Computed properties of Fr2PtTe2 (Immm)

The starting structure is a guess, made by putting other elements into another crystal's structure, with its cell estimated from like compounds, by learned potentials and a fit to DFT's volumes.

How was it computed?
We optimised the atoms and lattice with plane-wave r2SCAN in our DFT code, keeping the symmetry. For comparison we relaxed it with PBEsol (our DFT code) and the machine-learned potential PET-MAD-S 1.6.

Computing times, on virtual CPUs of a shared AMD EPYC server
Method | k-points | One run
r2SCAN (our DFT code) | 6×6×6 | 59 s on 1 CPU
r2SCAN (VASP) | 6×6×6 | not given
PBEsol (our DFT code) | 6×6×6 | 47 s on 1 CPU
SCAN+rVV10 (VASP) | 6×6×6 | not given
r2SCAN+D3(BJ)-ATM (our DFT code) | 6×6×6 | 39 s on 1 CPU
PBE0 (our DFT code) | 3×3×3 | 44 s on 1 CPU
HSE06 (our DFT code) | 3×3×3 | 46 s on 1 CPU
PET-MAD-S 1.6 | n/a | under 1 s on 1 CPU
One run is the wall time to compute the 5-atom cell from scratch, at fixed geometry with those k-points, plus any analysis of its bands, orbitals and charges, which differs between methods. Semilocal runs correct the energies, forces and stresses of PBE0 (our DFT code) and HSE06 (our DFT code) for a coarse k-mesh, and a single run's time leaves them out.

Where are the atoms?
The crystal is orthorhombic (Immm). Its primitive cell in JSON:
{"lattice_angstrom": [[4.0785, 0.0, 0.0], [2.0393, 4.2805, -5.77], [2.0393, 4.2805, 5.77]], "species": ["Te", "Te", "Pt", "Fr", "Fr"], "fractional": [[0.7986, 0.2014, 0.2014], [0.2014, 0.7986, 0.7986], [0.5, 0.0, 0.0], [0.0, 0.6986, 0.3014], [0.0, 0.3014, 0.6986]]}

What is known of its stability?
At 0 K, PBEsol finds almost no stiffness against one strain.

What does the calculation predict?
Property | r2SCAN | PBEsol | PET-MAD-S 1.6
Formation energy (eV/atom) | −0.934 | −0.751 | −0.905